Relaxed crystal structures

In8AsP7 (F-43m), relaxed in HSE06:
{"group": "F-43m", "cell": {"a": 11.856}, "sites": [["In", "16e", 0.1248, 0.1248, 0.1248], ["In", "16e", 0.6271, 0.6271, 0.6271], ["P", "4a", 0, 0, 0], ["P", "24g", 0.0003, 0.25, 0.25], ["As", "4b", 0.5, 0.5, 0.5]]}

Ga8AsP7 (F-43m), relaxed in HSE06:
{"group": "F-43m", "cell": {"a": 10.982}, "sites": [["Ga", "16e", 0.1248, 0.1248, 0.1248], ["Ga", "16e", 0.6273, 0.6273, 0.6273], ["P", "4a", 0, 0, 0], ["P", "24g", 0.0001, 0.25, 0.25], ["As", "4b", 0.5, 0.5, 0.5]]}

GaSb (F-43m), relaxed in HSE06:
{"group": "F-43m", "cell": {"a": 6.136}, "sites": [["Ga", "4a", 0, 0, 0], ["Sb", "4c", 0.25, 0.25, 0.25]]}
